Relaxed surfaces of ZrNi4P2 (P42/mnm)

Miller indices refer to the conventional cell with roughly a = 6.8 Å, c = 3.5 Å. A slab's termination, or an adsorbate's site, needn't be the most stable one. Unless it was free, the lattice is the bulk crystal's, which may come from another functional.

A (211) slab (32 Ni, 16 P and 8 Zr atoms), relaxed in RPBE:
56
Lattice="7.8703 0 0 -3.297 9.4865 0 0 0 23.6683" pbc="T T F"
P 4.018 1.689 7.606
Ni 1.778 9.197 7.613
P 0.166 1.352 7.932
Ni 3.166 6.907 8.029
Ni 2.009 2.574 8.099
Ni -0.327 3.531 8.392
Zr 4.492 4.263 8.446
Ni 1.602 5.086 8.374
P 1.025 7.292 8.409
Ni -0.775 6.015 8.489
Zr -0.984 9.154 8.456
Ni 5.944 1.711 8.835
P 5.179 7.033 8.823
Ni 4.013 9.04 9.009
Ni 3.558 1.804 9.894
P 2.351 3.775 10.01
Ni 1.613 9.073 10.083
P 6.301 3.48 10.274
Ni 0.301 4.739 10.514
Ni 5.803 5.714 10.634
Zr 2.888 6.516 10.649
Ni 0.055 7.258 10.608
Zr 0.655 1.751 10.654
Ni -2.37 8.214 10.838
P -0.455 9.455 11.062
Ni 4.256 3.888 11.246
P 3.502 9.183 11.284
Ni 5.61 1.663 11.43
Ni 1.888 3.987 12.239
Ni 3.242 1.762 12.422
P 0.699 5.954 12.384
P 4.656 5.682 12.606
Ni -1.299 6.923 12.83
Zr -1.027 3.899 13.014
Zr 1.313 8.62 13.02
Ni -1.602 9.422 13.034
Ni 4.146 7.878 13.06
Ni 7.198 0.911 13.155
P 1.197 2.17 13.394
Ni 2.588 6.063 13.586
P 5.147 1.875 13.658
Ni 3.94 3.846 13.775
Ni 0.188 6.097 14.659
Ni 1.555 3.939 14.833
P -0.978 8.103 14.845
Zr 3.006 1.387 15.222
Zr 5.185 5.982 15.212
Ni -2.894 9.121 15.179
Ni 5.896 0.564 15.294
Ni -0.045 2.119 15.276
P 3.176 7.844 15.259
Ni 5.489 3.076 15.569
Ni 1.035 8.229 15.639
P -0.538 4.298 15.736
P 3.48 3.961 16.063
Ni 2.424 5.939 16.055

A (211) slab with H added as an adsorbate (1 H, 32 Ni, 16 P and 8 Zr atoms), relaxed in RPBE with the first 32 atoms held:
57
Lattice="7.8703 0 0 -3.297 9.4865 0 0 0 23.6683" pbc="T T F"
P 4.018 1.689 6.356
Ni 1.778 9.197 6.363
P 0.166 1.352 6.682
Ni 2.009 2.574 6.849
Ni 3.166 6.907 6.779
Ni -0.327 3.531 7.142
Ni 1.602 5.086 7.124
Zr 4.492 4.263 7.196
Ni -0.775 6.015 7.239
P 1.025 7.292 7.159
Zr -0.984 9.154 7.206
Ni 5.944 1.711 7.585
P 5.179 7.033 7.573
Ni 4.013 9.04 7.759
Ni 3.558 1.804 8.644
P 2.351 3.775 8.76
Ni 1.613 9.073 8.833
P 6.301 3.48 9.024
Ni 0.301 4.739 9.264
Zr 0.655 1.751 9.404
Ni 5.803 5.714 9.384
Zr 2.888 6.516 9.399
Ni 0.055 7.258 9.358
Ni -2.37 8.214 9.588
P -0.455 9.455 9.812
Ni 4.256 3.888 9.996
P 3.502 9.183 10.034
Ni 5.61 1.663 10.18
Ni 1.888 3.987 10.989
P 0.699 5.954 11.134
Ni 3.242 1.762 11.172
P 4.656 5.682 11.356
Ni -1.299 6.915 11.566
Zr -1.023 3.889 11.771
Ni 4.165 7.897 11.842
Zr 1.315 8.626 11.773
Ni -1.609 9.42 11.782
Ni 7.194 0.92 11.913
P 1.191 2.176 12.14
Ni 2.598 6.07 12.329
P 5.14 1.865 12.413
Ni 3.93 3.841 12.517
Ni 0.189 6.087 13.401
Ni 1.549 3.956 13.567
P -0.976 8.08 13.562
Zr 2.938 1.368 13.991
Zr 5.189 5.973 13.959
P 3.179 7.853 13.996
Ni -2.864 9.115 14.042
Ni 5.885 0.566 14.051
Ni -0.005 2.118 14.12
Ni 5.471 3.066 14.303
Ni 1.033 8.216 14.379
P -0.557 4.294 14.48
P 3.472 3.964 14.798
Ni 2.423 5.947 14.791
H 0.934 0.963 14.939

A (211) slab with H added as an adsorbate (1 H, 32 Ni, 16 P and 8 Zr atoms), relaxed in RPBE with the first 32 atoms held:
57
Lattice="7.8703 0 0 -3.297 9.4865 0 0 0 23.6683" pbc="T T F"
P 4.018 1.689 6.356
Ni 1.778 9.197 6.363
P 0.166 1.352 6.682
Ni 2.009 2.574 6.849
Ni 3.166 6.907 6.779
Ni -0.327 3.531 7.142
Ni 1.602 5.086 7.124
Zr 4.492 4.263 7.196
Ni -0.775 6.015 7.239
P 1.025 7.292 7.159
Zr -0.984 9.154 7.206
Ni 5.944 1.711 7.585
P 5.179 7.033 7.573
Ni 4.013 9.04 7.759
Ni 3.558 1.804 8.644
P 2.351 3.775 8.76
Ni 1.613 9.073 8.833
P 6.301 3.48 9.024
Ni 0.301 4.739 9.264
Zr 0.655 1.751 9.404
Ni 5.803 5.714 9.384
Zr 2.888 6.516 9.399
Ni 0.055 7.258 9.358
Ni -2.37 8.214 9.588
P -0.455 9.455 9.812
Ni 4.256 3.888 9.996
P 3.502 9.183 10.034
Ni 5.61 1.663 10.18
Ni 1.888 3.987 10.989
P 0.699 5.954 11.134
Ni 3.242 1.762 11.172
P 4.656 5.682 11.356
Ni -1.301 6.924 11.573
Zr -1.027 3.903 11.758
Ni 4.156 7.888 11.823
Zr 1.317 8.631 11.774
Ni -1.609 9.424 11.793
Ni 7.2 0.915 11.898
P 1.199 2.167 12.149
Ni 2.593 6.06 12.332
P 5.16 1.862 12.426
Ni 3.937 3.84 12.52
Ni 0.186 6.103 13.401
Ni 1.547 3.934 13.571
P -0.986 8.103 13.589
Zr 3.017 1.377 13.97
Zr 5.181 5.977 13.957
P 3.144 7.805 13.96
Ni -2.902 9.097 14.002
Ni 5.925 0.56 14.102
Ni -0.023 2.137 14.085
Ni 5.478 3.091 14.323
Ni 1.028 8.237 14.381
P -0.544 4.312 14.478
P 3.47 3.956 14.808
Ni 2.405 5.921 14.802
H 7.477 0.777 14.961

A (211) slab with H added as an adsorbate (1 H, 32 Ni, 16 P and 8 Zr atoms), relaxed in RPBE with the first 32 atoms held:
57
Lattice="7.8703 0 0 -3.297 9.4865 0 0 0 23.6683" pbc="T T F"
P 4.018 1.689 6.356
Ni 1.778 9.197 6.363
P 0.166 1.352 6.682
Ni 2.009 2.574 6.849
Ni 3.166 6.907 6.779
Ni -0.327 3.531 7.142
Ni 1.602 5.086 7.124
Zr 4.492 4.263 7.196
Ni -0.775 6.015 7.239
P 1.025 7.292 7.159
Zr -0.984 9.154 7.206
Ni 5.944 1.711 7.585
P 5.179 7.033 7.573
Ni 4.013 9.04 7.759
Ni 3.558 1.804 8.644
P 2.351 3.775 8.76
Ni 1.613 9.073 8.833
P 6.301 3.48 9.024
Ni 0.301 4.739 9.264
Zr 0.655 1.751 9.404
Ni 5.803 5.714 9.384
Zr 2.888 6.516 9.399
Ni 0.055 7.258 9.358
Ni -2.37 8.214 9.588
P -0.455 9.455 9.812
Ni 4.256 3.888 9.996
P 3.502 9.183 10.034
Ni 5.61 1.663 10.18
Ni 1.888 3.987 10.989
P 0.699 5.954 11.134
Ni 3.242 1.762 11.172
P 4.656 5.682 11.356
Ni -1.3 6.93 11.574
Zr -1.032 3.899 11.78
Ni 4.148 7.877 11.808
Zr 1.315 8.628 11.768
Ni -1.605 9.434 11.784
Ni 7.181 0.908 11.927
P 1.2 2.171 12.157
Ni 2.59 6.059 12.333
P 5.153 1.886 12.381
Ni 3.961 3.841 12.543
Ni 0.178 6.106 13.402
Ni 1.553 3.959 13.581
P -0.973 8.118 13.586
Ni -2.883 9.142 13.917
Zr 3.046 1.423 13.996
Ni -0.037 2.14 14.025
Zr 5.186 6.001 13.959
P 3.183 7.885 13.985
Ni 5.884 0.599 14.114
Ni 5.448 3.052 14.425
Ni 1.036 8.227 14.38
P -0.563 4.31 14.472
P 3.453 4.048 14.795
Ni 2.399 6.004 14.8
H 5.049 1.58 15.172

A (211) slab with CH3 added as an adsorbate (1 C, 3 H, 32 Ni, 16 P and 8 Zr atoms), relaxed in RPBE with the first 32 atoms held:
60
Lattice="7.8703 0 0 -3.297 9.4865 0 0 0 23.6683" pbc="T T F"
P 4.018 1.689 6.356
Ni 1.778 9.197 6.363
P 0.166 1.352 6.682
Ni 2.009 2.574 6.849
Ni 3.166 6.907 6.779
Ni -0.327 3.531 7.142
Ni 1.602 5.086 7.124
Zr 4.492 4.263 7.196
Ni -0.775 6.015 7.239
P 1.025 7.292 7.159
Zr -0.984 9.154 7.206
Ni 5.944 1.711 7.585
P 5.179 7.033 7.573
Ni 4.013 9.04 7.759
Ni 3.558 1.804 8.644
P 2.351 3.775 8.76
Ni 1.613 9.073 8.833
P 6.301 3.48 9.024
Ni 0.301 4.739 9.264
Zr 0.655 1.751 9.404
Ni 5.803 5.714 9.384
Zr 2.888 6.516 9.399
Ni 0.055 7.258 9.358
Ni -2.37 8.214 9.588
P -0.455 9.455 9.812
Ni 4.256 3.888 9.996
P 3.502 9.183 10.034
Ni 5.61 1.663 10.18
Ni 1.888 3.987 10.989
P 0.699 5.954 11.134
Ni 3.242 1.762 11.172
P 4.656 5.682 11.356
Ni -1.301 6.924 11.57
Zr -1.022 3.904 11.764
Ni 4.149 7.873 11.791
Zr 1.303 8.619 11.773
Ni -1.62 9.439 11.775
Ni 7.144 0.893 11.961
P 1.189 2.164 12.146
Ni 2.599 6.055 12.323
P 5.141 1.869 12.43
Ni 3.936 3.845 12.518
Ni 0.221 6.152 13.404
Ni 1.566 3.941 13.574
P -0.978 8.116 13.563
P 3.145 7.848 13.938
Ni -2.91 9.117 13.916
Zr 3.038 1.392 14.013
Ni -0.041 2.134 14.03
Zr 5.198 6.006 13.95
Ni 5.857 0.595 14.17
Ni 5.512 3.147 14.29
P -0.51 4.336 14.476
Ni 0.999 8.259 14.504
P 3.489 3.999 14.796
Ni 2.416 5.96 14.793
C 4.51 0.308 15.892
H 3.72 1.023 16.237
H 5.433 0.682 16.373
H 0.981 8.83 16.423

A (211) slab with CH3 added as an adsorbate (1 C, 3 H, 32 Ni, 16 P and 8 Zr atoms), relaxed in RPBE with the first 32 atoms held:
60
Lattice="7.8703 0 0 -3.297 9.4865 0 0 0 23.6683" pbc="T T F"
P 4.018 1.689 6.356
Ni 1.778 9.197 6.363
P 0.166 1.352 6.682
Ni 2.009 2.574 6.849
Ni 3.166 6.907 6.779
Ni -0.327 3.531 7.142
Ni 1.602 5.086 7.124
Zr 4.492 4.263 7.196
Ni -0.775 6.015 7.239
P 1.025 7.292 7.159
Zr -0.984 9.154 7.206
Ni 5.944 1.711 7.585
P 5.179 7.033 7.573
Ni 4.013 9.04 7.759
Ni 3.558 1.804 8.644
P 2.351 3.775 8.76
Ni 1.613 9.073 8.833
P 6.301 3.48 9.024
Ni 0.301 4.739 9.264
Zr 0.655 1.751 9.404
Ni 5.803 5.714 9.384
Zr 2.888 6.516 9.399
Ni 0.055 7.258 9.358
Ni -2.37 8.214 9.588
P -0.455 9.455 9.812
Ni 4.256 3.888 9.996
P 3.502 9.183 10.034
Ni 5.61 1.663 10.18
Ni 1.888 3.987 10.989
P 0.699 5.954 11.134
Ni 3.242 1.762 11.172
P 4.656 5.682 11.356
Ni -1.302 6.919 11.567
Zr -1.019 3.905 11.771
Ni 4.147 7.878 11.793
Zr 1.293 8.62 11.778
Ni -1.609 9.438 11.786
Ni 7.198 0.921 11.902
P 1.211 2.171 12.157
Ni 2.6 6.056 12.334
P 5.129 1.867 12.417
Ni 3.935 3.843 12.521
Ni 0.228 6.173 13.413
Ni 1.561 3.95 13.583
P -0.979 8.1 13.555
Ni -2.931 9.08 13.909
Ni 5.924 0.575 14.032
Ni -0.024 2.119 14.032
Zr 5.184 6.006 13.955
P 3.066 7.84 13.952
Zr 3.009 1.355 14.079
Ni 5.51 3.107 14.291
P -0.519 4.333 14.472
Ni 0.938 8.38 14.614
P 3.498 3.998 14.793
Ni 2.396 5.944 14.807
C 3.606 0.146 16.14
H 2.577 0.581 16.255
H 4.321 0.806 16.648
H 0.236 8.698 16.727

A (211) slab with CH3 added as an adsorbate (1 C, 3 H, 32 Ni, 16 P and 8 Zr atoms), relaxed in RPBE with the first 32 atoms held:
60
Lattice="7.8703 0 0 -3.297 9.4865 0 0 0 23.6683" pbc="T T F"
P 4.018 1.689 6.356
Ni 1.778 9.197 6.363
P 0.166 1.352 6.682
Ni 2.009 2.574 6.849
Ni 3.166 6.907 6.779
Ni -0.327 3.531 7.142
Ni 1.602 5.086 7.124
Zr 4.492 4.263 7.196
Ni -0.775 6.015 7.239
P 1.025 7.292 7.159
Zr -0.984 9.154 7.206
Ni 5.944 1.711 7.585
P 5.179 7.033 7.573
Ni 4.013 9.04 7.759
Ni 3.558 1.804 8.644
P 2.351 3.775 8.76
Ni 1.613 9.073 8.833
P 6.301 3.48 9.024
Ni 0.301 4.739 9.264
Zr 0.655 1.751 9.404
Ni 5.803 5.714 9.384
Zr 2.888 6.516 9.399
Ni 0.055 7.258 9.358
Ni -2.37 8.214 9.588
P -0.455 9.455 9.812
Ni 4.256 3.888 9.996
P 3.502 9.183 10.034
Ni 5.61 1.663 10.18
Ni 1.888 3.987 10.989
P 0.699 5.954 11.134
Ni 3.242 1.762 11.172
P 4.656 5.682 11.356
Ni -1.303 6.928 11.587
Zr -1.031 3.901 11.764
Ni 4.143 7.863 11.774
Zr 1.279 8.607 11.801
Ni -1.603 9.426 11.783
Ni 7.196 0.9 11.904
P 1.192 2.173 12.146
P 5.143 1.869 12.411
Ni 2.588 6.053 12.394
Ni 3.929 3.845 12.521
Ni 0.191 6.114 13.405
Ni 1.535 3.953 13.586
P -0.924 8.138 13.6
P 3.126 7.842 13.896
Ni -2.898 9.087 13.913
Ni 5.861 0.537 14.028
Zr 2.988 1.398 13.967
Ni -0.065 2.109 14.021
Zr 5.18 5.987 13.952
Ni 5.451 3.065 14.319
P -0.575 4.29 14.461
Ni 1.032 8.137 14.663
P 3.451 4.023 14.785
Ni 2.341 6.032 14.934
C 1.408 7.035 16.458
H 0.913 8.049 16.558
H 0.689 6.304 16.849
H 2.295 7.106 17.105
